Relaxed structures from a DFT study of Sb on In's site at the coherent twin boundary on (111) in InP (F-43m); a rotation twin

They can include metastable forms, forms that only their symmetry keeps from distorting, and reference structures, such as a clean host or a free molecule. Many lattices were held, and may come from another functional. Learned potentials proposed many of the starting structures, and made any amorphous part.

A periodic cell with the fault and a point defect at one site (119 In, 120 P and 1 Sb atoms), relaxed in r2SCAN:
240
Lattice="12.6145 -7.283 0 0 14.566 0 0 0 34.3467" pbc="T T T"
P 10.498 -3.634 2.538
P 6.329 3.649 2.536
P 2.106 10.901 2.537
P 6.307 -3.643 2.561
P 4.21 -0.003 2.558
P 8.41 0 2.561
P 2.106 3.642 2.558
P 10.518 3.64 2.561
P 0.002 7.277 2.56
P 4.209 7.277 2.561
P 8.415 7.283 2.561
P 0.001 14.562 2.557
In 8.411 -4.856 3.418
In 12.6 -4.848 3.38
In 6.311 -1.216 3.422
In 10.513 -1.215 3.418
In 4.227 2.437 3.379
In 8.415 2.427 3.418
In 2.106 6.068 3.422
In 6.314 6.068 3.417
In 10.514 6.066 3.423
In 0.004 9.705 3.418
In 4.208 9.705 3.418
In 2.105 13.328 3.38
P 12.53 -4.808 5.949
P 4.301 2.481 5.946
P 2.103 13.245 5.947
P 8.396 -4.849 5.992
P 6.305 -1.213 5.999
P 10.5 -1.206 5.992
P 8.431 2.433 5.992
P 2.105 6.062 5.999
P 6.327 6.079 5.992
P 10.519 6.069 5.999
P 0.001 9.688 5.992
P 4.21 9.689 5.992
In 8.409 -2.427 6.861
In 12.6 -2.405 6.863
Sb 2.108 1.212 6.874
In 6.341 1.215 6.862
In 10.515 1.211 6.862
In 12.603 4.823 6.862
In 4.227 4.88 6.862
In 8.416 4.855 6.861
In 2.106 8.491 6.861
In 6.311 8.495 6.862
In 10.485 8.497 6.863
In 4.219 12.108 6.862
P 10.513 -6.068 9.445
P 8.41 -2.429 9.443
P 6.307 1.215 9.444
P 10.513 1.213 9.446
P -0.001 4.853 9.445
P 4.208 4.852 9.444
P 8.411 4.854 9.443
P 2.103 8.495 9.443
P 6.308 8.496 9.446
P 0.003 12.136 9.444
P 4.203 12.137 9.444
P 2.101 1.214 9.611
In 8.409 -4.856 10.303
In 12.593 -4.844 10.345
In 6.307 -1.214 10.3
In 10.511 -1.215 10.303
In 4.226 2.438 10.342
In 8.411 2.427 10.303
In 2.103 6.067 10.3
In 6.309 6.068 10.303
In 10.514 6.068 10.3
In 0.001 9.708 10.303
In 4.205 9.708 10.303
In 2.103 13.327 10.343
P 8.408 -4.853 12.878
P 12.599 -4.846 12.911
P 6.306 -1.213 12.875
P 10.509 -1.214 12.878
P 4.22 2.436 12.91
P 8.412 2.43 12.878
P 2.103 6.067 12.875
P 6.312 6.069 12.878
P 10.515 6.07 12.875
P 0.002 9.707 12.878
P 4.204 9.707 12.878
P 2.103 13.334 12.91
In 0 -0.001 13.74
In 4.206 -0.001 13.741
In 8.408 0.002 13.733
In 2.103 3.642 13.741
In 10.516 3.641 13.733
In -0.001 7.279 13.733
In 4.207 7.279 13.733
In 8.412 7.285 13.734
In 6.304 10.924 13.734
In 10.498 -3.634 13.756
In 6.321 3.649 13.756
In 2.103 10.908 13.756
P 6.306 -3.641 16.309
P 10.506 -3.638 16.327
P -0.001 -0.001 16.315
P 4.206 -0.001 16.315
P 8.409 0.001 16.309
P 2.103 3.643 16.315
P 6.314 3.645 16.326
P 10.514 3.642 16.309
P 0 7.281 16.309
P 4.205 7.282 16.309
P 8.411 7.284 16.309
P 2.103 10.917 16.326
In 10.512 -6.069 17.171
In 4.205 -2.429 17.171
In 8.403 -2.424 17.175
In 2.103 1.214 17.169
In 6.309 1.214 17.171
In 10.512 1.214 17.166
In 0 4.856 17.171
In 4.206 4.856 17.171
In 8.417 4.859 17.174
In 2.103 8.489 17.174
In 6.307 8.497 17.166
In 0 12.137 17.171
P 10.512 -6.069 19.745
P 4.206 -2.428 19.745
P 8.407 -2.426 19.747
P 2.103 1.214 19.744
P 6.308 1.214 19.745
P 10.513 1.214 19.741
P 0.001 4.856 19.745
P 4.205 4.856 19.745
P 8.413 4.857 19.747
P 2.103 8.494 19.747
P 6.308 8.497 19.741
P 0 12.138 19.745
In 8.409 -4.855 20.599
In 2.103 -1.214 20.599
In 6.306 -1.213 20.604
In 10.512 -1.213 20.599
In 0 2.428 20.599
In 4.206 2.428 20.599
In 8.411 2.428 20.599
In 2.103 6.067 20.604
In 6.308 6.07 20.599
In 10.514 6.07 20.604
In 0 9.71 20.599
In 4.206 9.71 20.599
P 8.411 -4.855 23.173
P 2.104 -1.214 23.172
P 6.308 -1.213 23.176
P 10.513 -1.214 23.173
P 0.001 2.428 23.172
P 4.207 2.428 23.172
P 8.411 2.428 23.173
P 2.104 6.068 23.176
P 6.309 6.069 23.173
P 10.514 6.069 23.176
P 0.002 9.711 23.173
P 4.206 9.71 23.173
In 6.308 -3.642 24.033
In 10.513 -3.642 24.034
In 0.003 0.001 24.033
In 4.205 0.001 24.033
In 8.411 0 24.034
In 2.104 3.64 24.033
In 6.309 3.641 24.034
In 10.514 3.641 24.034
In 0 7.283 24.034
In 4.207 7.283 24.034
In 8.41 7.283 24.033
In 2.104 10.924 24.034
P 6.31 -3.643 26.613
P 10.515 -3.642 26.615
P 0.005 0 26.613
P 4.206 0 26.613
P 8.413 -0.001 26.613
P 2.105 3.639 26.613
P 6.31 3.641 26.615
P 10.515 3.64 26.613
P 0.002 7.282 26.613
P 4.208 7.282 26.613
P 8.412 7.282 26.613
P 2.105 10.923 26.615
In 8.412 -4.856 27.469
In 2.105 -1.215 27.469
In 6.309 -1.214 27.464
In 10.515 -1.214 27.469
In 0.003 2.427 27.469
In 4.208 2.427 27.469
In 8.413 2.427 27.469
In 2.105 6.067 27.464
In 6.31 6.069 27.469
In 10.516 6.069 27.464
In 0.003 9.71 27.469
In 4.208 9.71 27.469
P 8.412 -4.857 30.043
P 2.106 -1.215 30.043
P 6.308 -1.214 30.036
P 10.514 -1.215 30.043
P 0.003 2.426 30.043
P 4.208 2.426 30.043
P 8.414 2.426 30.042
P 2.106 6.064 30.036
P 6.311 6.068 30.043
P 10.518 6.069 30.036
P 0.003 9.708 30.043
P 4.208 9.708 30.043
In 10.515 -6.071 30.896
In 4.209 -2.429 30.896
In 8.409 -2.427 30.893
In 2.106 1.212 30.9
In 6.311 1.212 30.897
In 10.515 1.212 30.901
In 0.004 4.854 30.897
In 4.208 4.854 30.896
In 8.417 4.856 30.892
In 2.106 8.49 30.892
In 6.311 8.495 30.901
In 0.003 12.137 30.896
P 10.516 -6.07 33.47
P 4.207 -2.43 33.47
P 8.404 -2.424 33.465
P 2.106 1.212 33.475
P 6.311 1.213 33.47
P 10.515 1.212 33.477
P 0.003 4.853 33.47
P 4.209 4.853 33.47
P 8.423 4.859 33.464
P 2.106 8.483 33.465
P 6.311 8.495 33.477
P 0.005 12.135 33.47
In 6.308 -3.643 34.332
In 10.506 -3.638 34.314
In 4.21 -0.003 34.328
In 8.411 0 34.332
In 2.106 3.641 34.328
In 6.321 3.646 34.312
In 10.519 3.64 34.332
In 0.003 7.278 34.331
In 4.209 7.278 34.332
In 8.416 7.283 34.331
In 2.106 10.91 34.313
In 0.002 14.563 34.328

A periodic cell with the fault and a point defect at one site (119 In, 120 P and 1 Sb atoms), relaxed in r2SCAN:
240
Lattice="12.6145 -7.283 0 0 14.566 0 0 0 34.3467" pbc="T T T"
P 12.612 -7.279 2.561
P 10.504 -3.636 2.557
P 4.201 0.008 2.566
P 8.404 0.004 2.562
P 12.606 0.005 2.557
P 2.103 3.642 2.566
P 6.299 3.642 2.566
P 10.512 3.647 2.557
P 4.201 7.284 2.562
P 8.41 7.288 2.557
P 2.099 10.922 2.557
P 6.303 10.923 2.557
In 8.405 -4.853 3.418
In 12.607 -4.848 3.41
In 6.302 -1.216 3.41
In 10.507 -1.21 3.419
In 4.201 2.431 3.444
In 8.41 2.435 3.41
In 12.611 2.431 3.418
In 2.093 6.074 3.41
In 6.31 6.073 3.41
In 10.51 6.073 3.419
In 4.201 9.712 3.419
In 2.1 13.349 3.41
P 8.406 -4.853 5.991
P 12.599 -4.845 5.982
P 6.302 -1.225 5.983
P 10.505 -1.21 5.993
P 4.2 2.43 6.025
P 8.417 2.438 5.983
P 12.61 2.43 5.991
P 2.086 6.078 5.983
P 6.316 6.078 5.983
P 10.511 6.073 5.993
P 4.201 9.71 5.993
P 2.099 13.341 5.982
In 2.071 1.2 6.829
In 6.33 1.202 6.828
In 4.201 4.889 6.829
In 10.507 -6.066 6.856
In 8.407 -2.427 6.856
In 12.608 -2.423 6.855
In 10.51 1.217 6.856
In 8.409 4.86 6.855
In 12.61 4.856 6.856
In 2.097 8.501 6.856
In 6.305 8.501 6.857
In 4.201 12.137 6.855
P 4.202 -2.424 9.438
P 8.425 -2.442 9.436
P 1.981 1.147 9.396
P 6.424 1.147 9.395
P 10.532 1.208 9.437
P 12.594 4.841 9.437
P -0.001 4.856 9.438
P 8.405 4.856 9.439
P 4.202 4.992 9.396
P 2.095 8.521 9.436
P 6.309 8.521 9.437
P 10.487 8.49 9.437
In 8.408 -4.854 10.303
In 12.57 -4.852 10.301
In 6.324 -1.249 10.3
In 10.511 -1.213 10.297
Sb 4.202 2.429 10.264
In 8.449 2.431 10.301
In 12.612 2.429 10.303
In 2.077 6.105 10.3
In 6.326 6.105 10.3
In 10.508 6.069 10.297
In 4.202 9.714 10.297
In 2.081 13.318 10.3
P 8.409 -4.855 12.879
P 12.611 -4.856 12.876
P 6.309 -1.216 12.875
P 10.513 -1.215 12.873
P 8.412 2.427 12.875
P 2.101 6.072 12.875
P 6.307 6.072 12.875
P 10.509 6.068 12.873
P -0.001 9.711 12.879
P 4.204 9.713 12.873
P 2.099 13.35 12.875
P 4.205 2.428 12.957
In 10.509 -3.641 13.738
In 8.412 -0.002 13.733
In 12.612 0.001 13.738
In 10.514 3.642 13.738
In 4.204 7.286 13.733
In 8.411 7.284 13.738
In 12.611 7.281 13.733
In 2.101 10.922 13.738
In 6.307 10.922 13.738
In 4.204 -0.021 13.754
In 2.084 3.652 13.753
In 6.324 3.652 13.754
P 10.512 -3.641 16.313
P 0 -0.001 16.309
P 4.205 -0.01 16.325
P 8.41 -0.001 16.308
P 12.613 -0.001 16.312
P 2.095 3.645 16.325
P 6.315 3.645 16.326
P 10.513 3.642 16.313
P 4.205 7.282 16.308
P 8.412 7.282 16.312
P 2.104 10.922 16.312
P 6.307 10.922 16.312
In 10.513 -6.069 17.169
In 8.408 -2.428 17.169
In 12.608 -2.425 17.18
In 2.102 1.212 17.169
In 6.309 1.212 17.169
In 10.511 1.214 17.169
In 4.205 4.855 17.169
In 8.416 4.858 17.181
In 2.102 8.494 17.169
In 6.308 8.494 17.169
In 0.002 12.138 17.169
In 4.205 12.13 17.18
P 10.513 -6.07 19.744
P 8.41 -2.429 19.744
P 2.102 1.212 19.744
P 6.308 1.212 19.744
P 10.512 1.213 19.744
P 4.205 4.855 19.744
P 2.103 8.495 19.743
P 6.308 8.495 19.744
P 0.001 12.138 19.744
P 12.612 -2.427 19.752
P 8.413 4.856 19.753
P 4.205 12.134 19.753
In 8.41 -4.857 20.6
In 2.103 -1.215 20.603
In 6.308 -1.215 20.603
In 10.509 -1.214 20.605
In 0 2.426 20.603
In 4.205 2.426 20.6
In 8.41 2.426 20.603
In 2.103 6.068 20.603
In 6.307 6.068 20.603
In 10.515 6.07 20.605
In 0 9.709 20.6
In 4.205 9.706 20.605
P 8.41 -4.856 23.174
P 2.102 -1.214 23.176
P 6.308 -1.214 23.176
P 10.511 -1.214 23.178
P 0 2.427 23.176
P 4.205 2.427 23.174
P 8.41 2.427 23.176
P 2.103 6.069 23.176
P 6.307 6.069 23.176
P 10.514 6.069 23.178
P 0 9.71 23.174
P 4.205 9.708 23.178
In 6.307 -3.642 24.037
In 10.512 -3.642 24.036
In 0.001 0 24.039
In 4.205 -0.001 24.036
In 8.409 0 24.039
In 2.102 3.641 24.036
In 6.307 3.641 24.036
In 10.512 3.641 24.036
In 0 7.282 24.037
In 4.205 7.281 24.039
In 8.409 7.282 24.036
In 2.102 10.924 24.036
P 6.306 -3.641 26.617
P 10.511 -3.641 26.617
P -0.001 0 26.619
P 4.204 0.001 26.616
P 8.408 0 26.619
P 2.102 3.642 26.616
P 6.306 3.642 26.617
P 10.511 3.642 26.617
P -0.001 7.284 26.617
P 4.204 7.283 26.619
P 8.408 7.284 26.617
P 2.101 10.925 26.617
In 8.409 -4.855 27.473
In 2.102 -1.213 27.473
In 6.305 -1.213 27.473
In 10.512 -1.214 27.473
In -0.001 2.429 27.472
In 4.204 2.428 27.473
In 8.408 2.429 27.473
In 2.101 6.069 27.473
In 6.306 6.069 27.473
In 10.51 6.069 27.473
In -0.001 9.711 27.472
In 4.204 9.712 27.473
P 8.407 -4.854 30.046
P 12.613 -4.853 30.046
P 2.101 -1.212 30.046
P 6.304 -1.212 30.046
P 10.511 -1.213 30.046
P 4.202 2.429 30.046
P 8.407 2.43 30.046
P 12.612 2.429 30.046
P 2.1 6.07 30.046
P 6.305 6.07 30.046
P 10.509 6.07 30.046
P 4.202 9.714 30.046
In 10.51 -6.067 30.901
In 4.203 -2.425 30.905
In 8.407 -2.425 30.901
In 2.1 1.216 30.903
In 6.305 1.216 30.903
In 10.509 1.216 30.901
In -0.001 4.857 30.904
In 4.203 4.857 30.903
In 8.407 4.857 30.904
In 12.612 4.858 30.901
In 2.1 8.498 30.901
In 6.305 8.498 30.901
P 10.51 -6.066 33.475
P 4.202 -2.423 33.479
P 8.405 -2.424 33.475
P 2.099 1.217 33.477
P 6.304 1.216 33.478
P 10.507 1.217 33.475
P -0.001 4.857 33.479
P 4.202 4.858 33.477
P 8.404 4.857 33.479
P 12.612 4.859 33.475
P 2.099 8.498 33.475
P 6.304 8.498 33.475
In 12.611 -7.28 34.334
In 6.304 -3.64 34.33
In 10.507 -3.637 34.33
In 4.201 0.006 34.338
In 8.407 0.003 34.334
In 12.61 0.003 34.33
In 2.102 3.643 34.337
In 6.301 3.643 34.337
In 10.51 3.646 34.33
In 4.202 7.286 34.334
In 8.408 7.286 34.33
In 2.099 10.925 34.33

A periodic cell with the fault and a point defect at one site (119 In, 120 P and 1 Sb atoms), relaxed in r2SCAN:
240
Lattice="12.6145 -7.283 0 0 14.566 0 0 0 34.3467" pbc="T T T"
P 4.202 -0.106 2.516
P 2.004 3.695 2.513
P 6.403 3.695 2.511
P 10.492 -3.634 2.56
P 0 0.001 2.564
P 8.406 0 2.564
P 12.597 0.011 2.56
P 10.528 3.649 2.56
P 4.203 7.279 2.564
P 8.423 7.293 2.56
P 2.1 10.906 2.561
P 6.306 10.906 2.56
In 12.579 -4.856 3.424
In 6.321 -1.241 3.425
In 10.508 -1.213 3.426
Sb 4.204 2.429 3.432
In 8.441 2.427 3.424
In 2.084 6.096 3.424
In 6.322 6.095 3.424
In 10.513 6.07 3.426
In -0.001 9.71 3.424
In 4.203 9.707 3.426
In 8.406 9.71 3.424
In 2.084 13.324 3.425
P 6.304 -1.215 6.001
P 10.509 -1.214 6.001
P -0.001 2.428 6
P 8.407 2.427 6
P 12.613 2.426 6
P 2.1 6.066 6
P 6.306 6.066 6
P 10.512 6.069 6.001
P 4.203 9.708 6.001
P 8.408 9.709 6
P 2.102 13.35 6.001
P 4.202 2.424 6.144
In 10.51 -6.069 6.865
In 8.407 -2.431 6.865
In 12.611 -2.428 6.867
In 2.078 1.199 6.903
In 6.327 1.2 6.903
In 10.511 1.214 6.865
In 4.203 4.877 6.901
In 8.41 4.855 6.867
In 2.099 8.495 6.865
In 6.307 8.494 6.865
In -0.001 12.135 6.865
In 4.203 12.135 6.868
P 8.409 -2.43 9.446
P 10.512 1.212 9.446
P -0.001 4.853 9.449
P 8.407 4.853 9.449
P 12.611 4.853 9.446
P 2.1 8.497 9.446
P 6.306 8.497 9.446
P 10.509 8.495 9.446
P 4.203 12.138 9.449
P 2.086 1.204 9.478
P 6.319 1.204 9.477
P 4.203 4.87 9.476
In 12.603 -4.855 10.317
In 6.308 -1.225 10.317
In 10.51 -1.215 10.303
In 4.203 2.426 10.29
In 8.417 2.428 10.317
In 12.613 2.426 10.303
In 2.094 6.075 10.316
In 6.311 6.075 10.317
In 10.51 6.067 10.303
In 4.203 9.709 10.303
In 8.408 9.709 10.302
In 2.097 13.341 10.317
P 12.609 -4.854 12.888
P 6.305 -1.22 12.888
P 10.509 -1.215 12.877
P 4.203 2.426 12.87
P 8.412 2.429 12.888
P 12.613 2.426 12.877
P 2.097 6.069 12.887
P 6.31 6.07 12.887
P 10.512 6.068 12.877
P 4.203 9.708 12.877
P 8.408 9.709 12.877
P 2.101 13.346 12.888
In 10.506 -3.64 13.74
In 4.203 0.002 13.735
In 8.408 -0.001 13.736
In 12.609 0 13.739
In 2.103 3.638 13.735
In 6.303 3.639 13.735
In 10.514 3.643 13.74
In 4.203 7.281 13.736
In 8.412 7.284 13.74
In 12.613 7.282 13.736
In 2.101 10.918 13.74
In 6.305 10.918 13.739
P 10.508 -3.642 16.313
P 4.203 -0.001 16.309
P 8.408 -0.001 16.311
P 12.611 0 16.312
P 2.101 3.64 16.309
P 6.305 3.64 16.309
P 10.512 3.641 16.313
P 4.203 7.281 16.311
P 8.41 7.283 16.313
P 12.613 7.282 16.311
P 2.101 10.921 16.313
P 6.306 10.921 16.312
In 10.512 -6.07 17.169
In 8.406 -2.428 17.169
In 12.613 -2.429 17.165
In 2.101 1.213 17.167
In 6.305 1.213 17.167
In 10.509 1.213 17.169
In 4.203 4.854 17.167
In 8.407 4.854 17.165
In 2.101 8.494 17.169
In 6.305 8.494 17.169
In -0.001 12.138 17.169
In 4.203 12.137 17.165
P 8.408 -2.429 19.742
P 12.613 -2.429 19.739
P 2.101 1.213 19.741
P 6.306 1.212 19.741
P 10.51 1.213 19.742
P 4.203 4.854 19.741
P 8.408 4.854 19.739
P 2.101 8.495 19.742
P 6.306 8.495 19.742
P 10.511 8.496 19.742
P -0.001 12.137 19.742
P 4.203 12.137 19.739
In 12.613 -4.856 20.596
In 6.304 -1.215 20.597
In 10.511 -1.215 20.597
In 4.203 2.426 20.596
In 8.407 2.427 20.596
In 12.613 2.426 20.597
In 2.1 6.067 20.597
In 6.306 6.067 20.596
In 10.51 6.068 20.597
In 4.203 9.71 20.597
In 8.408 9.709 20.597
In 2.102 13.351 20.597
P 12.613 -4.855 23.169
P 6.304 -1.215 23.169
P 10.511 -1.215 23.17
P 4.203 2.427 23.17
P 8.408 2.428 23.169
P 12.613 2.427 23.17
P 2.1 6.067 23.169
P 6.307 6.067 23.169
P 10.51 6.068 23.17
P 4.203 9.71 23.17
P 8.408 9.709 23.17
P 2.102 13.35 23.169
In 10.51 -3.643 24.031
In 0 0 24.026
In 4.203 -0.001 24.031
In 8.407 0 24.026
In 12.613 -0.001 24.03
In 2.101 3.64 24.031
In 6.305 3.64 24.031
In 10.511 3.64 24.031
In 4.203 7.281 24.026
In 8.408 7.282 24.031
In 2.1 10.923 24.031
In 6.306 10.923 24.03
P 10.51 -3.642 26.611
P 0.002 0.001 26.604
P 4.204 0 26.611
P 8.405 0.001 26.605
P 12.612 0 26.611
P 2.102 3.641 26.611
P 6.306 3.641 26.611
P 10.512 3.641 26.611
P 4.204 7.279 26.605
P 8.409 7.283 26.611
P 2.101 10.923 26.611
P 6.306 10.923 26.611
In 8.408 -4.856 27.468
In 2.101 -1.214 27.464
In 6.307 -1.215 27.464
In 10.507 -1.212 27.459
In -0.001 2.427 27.464
In 4.204 2.427 27.467
In 8.409 2.427 27.464
In 2.101 6.069 27.464
In 6.306 6.069 27.464
In 10.516 6.071 27.459
In -0.001 9.71 27.468
In 4.204 9.705 27.46
P 2.102 -1.215 30.037
P 6.305 -1.215 30.037
P 10.5 -1.209 30.031
P -0.001 2.428 30.037
P 4.204 2.427 30.042
P 8.408 2.428 30.037
P 12.613 2.427 30.043
P 2.1 6.068 30.037
P 6.307 6.068 30.037
P 10.521 6.075 30.031
P 4.203 9.699 30.032
P 8.408 9.71 30.043
In 10.513 -6.068 30.898
In 8.406 -2.428 30.898
In 12.603 -2.422 30.879
In 2.1 1.213 30.894
In 6.307 1.212 30.894
In 10.509 1.215 30.898
In 4.203 4.857 30.895
In 8.419 4.861 30.878
In 2.1 8.494 30.898
In 6.307 8.494 30.898
In 0.001 12.138 30.898
In 4.204 12.126 30.88
P 12.595 -2.417 33.45
P 8.427 4.866 33.448
P 10.513 -6.067 33.474
P 8.405 -2.428 33.474
P 2.099 1.212 33.471
P 6.308 1.212 33.471
P 10.508 1.216 33.474
P 4.203 4.857 33.471
P 2.1 8.493 33.474
P 6.307 8.493 33.474
P 0.002 12.138 33.474
P 4.204 12.118 33.451
In 10.509 -3.639 34.332
In 4.204 -0.021 34.295
In 8.41 -0.001 34.334
In 12.61 0.001 34.331
In 10.513 3.644 34.331
In 2.082 3.652 34.294
In 6.327 3.653 34.292
In 4.203 7.284 34.334
In 8.412 7.284 34.331
In 12.612 7.282 34.333
In 2.102 10.921 34.332
In 6.305 10.921 34.331

A periodic cell with the fault and a point defect at one site (119 In, 120 P and 1 Sb atoms), relaxed in r2SCAN:
240
Lattice="12.6145 -7.283 0 0 14.566 0 0 0 34.3467" pbc="T T T"
P 10.512 -3.645 2.563
P 4.204 -0.004 2.563
P 8.41 -0.003 2.554
P 2.102 3.638 2.563
P 6.307 3.638 2.561
P 10.512 3.638 2.563
P 0 7.279 2.561
P 4.205 7.279 2.554
P 8.41 7.279 2.563
P 2.102 10.921 2.563
P 6.307 10.921 2.561
P 0 14.562 2.563
In 6.31 -1.216 3.413
In 10.51 -1.216 3.413
In 0 2.423 3.42
In 4.205 2.424 3.418
In 8.41 2.422 3.414
In 2.105 6.067 3.413
In 6.305 6.067 3.413
In 10.513 6.066 3.42
In 0 9.706 3.418
In 4.205 9.704 3.413
In 8.409 9.707 3.418
In 2.102 13.349 3.42
P 6.314 -1.216 5.985
P 10.507 -1.214 5.985
P 0 2.426 5.993
P 4.206 2.423 5.992
P 8.408 2.417 5.986
P 2.107 6.069 5.985
P 6.301 6.067 5.985
P 10.51 6.063 5.994
P 0 9.705 5.992
P 4.206 9.7 5.985
P 8.409 9.706 5.992
P 2.105 13.346 5.994
In 8.399 4.845 6.837
In 0 4.863 6.837
In 4.216 12.128 6.835
In 8.412 -2.433 6.854
In 2.104 1.21 6.851
In 6.307 1.208 6.854
In 10.511 1.211 6.854
In 4.203 4.85 6.854
In 2.103 8.494 6.854
In 6.308 8.491 6.854
In 10.511 8.493 6.851
In 0 12.132 6.851
P 8.414 -2.431 9.436
P 2.104 1.211 9.434
P 6.306 1.207 9.436
P 10.51 1.213 9.436
P 8.392 4.841 9.413
P 0 4.872 9.413
P 4.201 4.851 9.436
P 2.105 8.496 9.436
P 6.309 8.489 9.436
P 10.51 8.494 9.434
P 0.001 12.132 9.433
P 4.225 12.123 9.412
In 6.31 -1.22 10.293
In 10.513 -1.215 10.293
In 0 2.445 10.255
In 4.206 2.424 10.293
In 8.406 2.423 10.293
In 2.102 6.068 10.293
In 6.305 6.063 10.292
In 10.494 6.055 10.254
In 0 9.705 10.293
In 4.208 9.705 10.293
In 8.408 9.707 10.293
In 2.123 13.336 10.252
P 12.613 -4.752 12.822
P 10.422 6.015 12.822
P 2.198 13.293 12.818
P 6.325 -1.224 12.867
P 10.51 -1.199 12.868
P 4.202 2.423 12.87
P 8.396 2.415 12.868
P 2.104 6.083 12.868
P 6.291 6.058 12.867
P 0 9.711 12.87
P 4.22 9.695 12.867
P 8.412 9.706 12.87
In 10.494 -3.617 13.732
In 4.237 -0.004 13.73
In 8.411 -0.002 13.733
In 6.305 3.637 13.731
In 10.498 3.613 13.732
In 2.119 3.664 13.732
In 0 7.283 13.731
In 4.206 7.279 13.733
In 8.379 7.281 13.731
In 2.119 10.893 13.731
In 6.309 10.92 13.731
Sb 0.001 14.562 13.743
P 10.512 -3.643 16.309
P 4.203 -0.002 16.308
P 8.409 -0.001 16.31
P 2.102 3.639 16.309
P 6.305 3.639 16.307
P 10.512 3.641 16.308
P 0 7.283 16.307
P 4.204 7.282 16.31
P 8.41 7.281 16.308
P 2.102 10.924 16.308
P 6.308 10.922 16.307
P 12.612 7.282 16.459
In 8.409 -2.428 17.17
In 2.123 1.224 17.208
In 6.307 1.212 17.169
In 10.511 1.212 17.17
In 0 4.856 17.168
In 4.205 4.855 17.17
In 8.407 4.853 17.168
In 2.102 8.495 17.169
In 6.306 8.495 17.169
In 10.488 8.508 17.209
In 0 12.112 17.208
In 4.206 12.136 17.168
P 4.204 -2.428 19.743
P 8.407 -2.428 19.745
P 6.308 1.215 19.745
P 10.513 1.211 19.745
P 0 4.854 19.743
P 4.207 4.855 19.745
P 8.41 4.855 19.743
P 2.101 8.494 19.745
P 6.305 8.498 19.745
P 10.497 -6.061 19.778
P 2.116 1.221 19.776
P 0 12.121 19.776
In 8.396 -4.849 20.623
In 2.103 -1.215 20.608
In 6.305 -1.212 20.602
In 10.51 -1.217 20.602
In -0.001 2.428 20.608
In 4.217 2.434 20.622
In 8.412 2.427 20.602
In 2.103 6.066 20.602
In 6.308 6.071 20.602
In 10.511 6.068 20.608
In 0 9.695 20.622
In 4.202 9.71 20.602
P 8.402 -4.852 23.193
P 2.103 -1.215 23.182
P 6.306 -1.213 23.176
P 10.511 -1.215 23.176
P 0 2.429 23.182
P 4.211 2.431 23.192
P 8.411 2.427 23.176
P 2.102 6.068 23.176
P 6.308 6.07 23.176
P 10.51 6.068 23.182
P -0.001 9.703 23.192
P 4.203 9.711 23.176
In 6.3 -3.638 24.046
In 10.511 -3.641 24.042
In -0.001 0 24.039
In 4.205 0 24.042
In 8.409 -0.001 24.038
In 2.103 3.642 24.042
In 6.313 3.645 24.045
In 10.511 3.64 24.042
In -0.001 7.276 24.045
In 4.204 7.283 24.038
In 8.408 7.283 24.042
In 2.101 10.923 24.042
P 6.304 -3.64 26.625
P 10.512 -3.642 26.622
P 0 0 26.62
P 4.205 0 26.622
P 8.409 0 26.619
P 2.102 3.641 26.622
P 6.309 3.643 26.625
P 10.511 3.641 26.622
P 0 7.28 26.625
P 4.204 7.283 26.619
P 8.409 7.282 26.622
P 2.102 10.924 26.622
In 8.409 -4.855 27.474
In 2.102 -1.214 27.476
In 6.307 -1.213 27.478
In 10.511 -1.215 27.477
In 0 2.427 27.476
In 4.205 2.428 27.475
In 8.41 2.426 27.478
In 2.103 6.068 27.477
In 6.307 6.07 27.477
In 10.512 6.069 27.476
In 0 9.709 27.475
In 4.203 9.709 27.478
P 8.41 -4.857 30.048
P 2.102 -1.215 30.049
P 0 2.426 30.049
P 4.204 2.426 30.048
P 10.512 6.068 30.049
P 0 9.71 30.048
P 6.307 -1.215 30.05
P 10.511 -1.215 30.05
P 8.409 2.426 30.05
P 2.103 6.068 30.05
P 6.307 6.068 30.05
P 4.205 9.709 30.05
In 10.512 -6.07 30.905
In 4.205 -2.429 30.905
In 8.41 -2.43 30.905
In 2.102 1.213 30.905
In 6.306 1.213 30.905
In 10.513 1.213 30.905
In 0 4.854 30.905
In 4.205 4.853 30.905
In 8.41 4.854 30.905
In 2.102 8.496 30.905
In 6.308 8.496 30.905
In 0 12.137 30.905
P 8.41 -2.431 33.478
P 2.102 1.211 33.479
P 6.306 1.212 33.478
P 10.513 1.213 33.478
P 0 4.853 33.479
P 4.204 4.852 33.478
P 8.41 4.853 33.479
P 2.101 8.496 33.478
P 6.308 8.495 33.478
P 10.512 8.494 33.479
P 0 12.136 33.479
P 4.205 12.136 33.479
In 10.512 -3.644 34.335
In 4.204 -0.002 34.335
In 8.41 -0.002 34.328
In 2.102 3.639 34.335
In 6.307 3.639 34.334
In 10.512 3.64 34.335
In 0 7.281 34.334
In 4.205 7.281 34.328
In 8.41 7.281 34.335
In 2.102 10.923 34.335
In 6.307 10.922 34.334
In 0 14.564 34.335
